Relaxed surfaces of WS4Ba2Cl2 (C2)

Miller indices refer to the conventional cell with roughly a = 20.4 Å, b = 5.2 Å, c = 5.2 Å, beta = 90.5°. A slab's termination, or an adsorbate's site, needn't be the most stable one. Unless it was free, the lattice is the bulk crystal's, which may come from another functional.

A (201) slab (6 Ba, 6 Cl, 12 S and 3 W atoms), relaxed in r2SCAN+rVV10:
27
Lattice="5.2598 0 0 2.6299 11.4329 0 0 0 28.2599" pbc="T T F"
S 6.43 8.695 7.827
Cl 1.331 1.599 8.551
S 4.106 6.121 8.707
Ba 3.92 0.079 9.361
W 5.15 7.939 9.41
Ba 1.418 4.425 9.912
S 3.913 9.598 10.098
Cl 4.04 2.977 10.782
S 6.466 7.351 11.086
S 6.49 11.272 12.503
Cl 1.399 4.229 13.049
S 3.989 8.93 13.483
Ba 4.002 2.735 13.947
W 5.154 10.655 14.13
Ba 6.632 7.141 14.312
S 1.359 0.946 14.777
Cl 4.029 5.647 15.211
S 6.49 10.037 15.757
S 3.836 2.525 17.174
Cl 6.67 6.899 17.478
S 1.283 0.278 18.162
Ba 4.048 5.451 18.348
W 2.52 1.937 18.85
Ba 6.55 9.797 18.899
S 1.476 3.755 19.553
Cl 3.961 8.277 19.709
S 3.8 1.181 20.433

A (001) slab (6 Ba, 6 Cl, 12 S and 3 W atoms), relaxed in r2SCAN+rVV10:
27
Lattice="5.2598 0 0 2.6299 9.8938 0 0 0 29.1291" pbc="T T F"
S 6.722 8.757 7.725
S 1.212 1.463 8.018
Cl 1.445 5.162 8.033
Ba 4.083 6.773 8.166
W 5.152 0.178 9.147
S 3.814 8.816 10.437
S 3.943 1.429 10.466
Ba 1.345 3.392 10.61
Cl 4.009 5.127 10.725
Cl 6.613 5.38 13.218
Ba 3.955 7.117 13.218
S 6.574 9.105 13.226
S 1.176 1.755 13.371
W 5.109 0.479 14.565
S 3.805 9.097 15.759
S 3.944 1.747 15.904
Ba 1.325 3.736 15.911
Cl 3.983 5.472 15.912
Cl 6.638 5.725 18.404
Ba 3.975 7.46 18.519
S 1.184 2.037 18.692
S 6.573 9.424 18.663
W 5.152 0.781 19.982
Ba 1.453 4.079 20.963
Cl 4.075 5.69 21.096
S 3.842 9.389 21.111
S 4.092 2.096 21.404

A (201) slab (10 Ba, 10 Cl, 20 S and 5 W atoms), relaxed in r2SCAN+rVV10 with the first 17 atoms held:
45
Lattice="5.2598 0 0 2.6299 11.4329 0 0 0 37.4223" pbc="T T F"
Ba 6.615 7.14 14.42
S 1.355 0.967 14.715
Cl 4.004 5.612 15.254
S 6.485 10.077 15.779
S 3.855 2.463 17.062
Cl 6.634 6.928 17.588
S 1.355 0.14 18.126
Ba 3.985 5.4 18.421
W 2.529 1.885 18.711
Ba 6.615 9.803 19.001
S 1.355 3.63 19.296
Cl 4.004 8.276 19.835
S 3.855 1.308 20.36
S 3.855 5.127 21.644
Cl 6.634 9.592 22.169
S 1.355 2.804 22.707
Ba 3.985 8.064 23.002
S 6.432 8.691 7.859
Cl 1.332 1.611 8.549
S 4.097 6.136 8.738
Ba 3.921 0.08 9.353
W 5.148 7.949 9.446
Ba 1.415 4.451 9.903
S 3.912 9.616 10.12
Cl 4.035 2.982 10.75
S 6.454 7.362 11.128
S 6.502 11.243 12.496
Cl 1.391 4.263 13.042
S 3.994 8.915 13.526
Ba 3.998 2.739 13.863
W 5.159 10.656 14.13
W 2.53 4.547 23.293
Ba 3.998 1.032 23.559
S 6.624 6.288 23.896
Cl 4.021 10.94 24.38
S 3.872 3.96 24.927
S 3.824 7.841 26.294
Cl 4.035 0.789 26.672
S 6.542 5.588 27.302
Ba 4.045 10.753 27.519
W 2.518 7.254 27.977
Ba 3.92 3.691 28.07
S 6.727 9.068 28.684
Cl 1.331 2.159 28.874
S 3.802 6.513 29.564
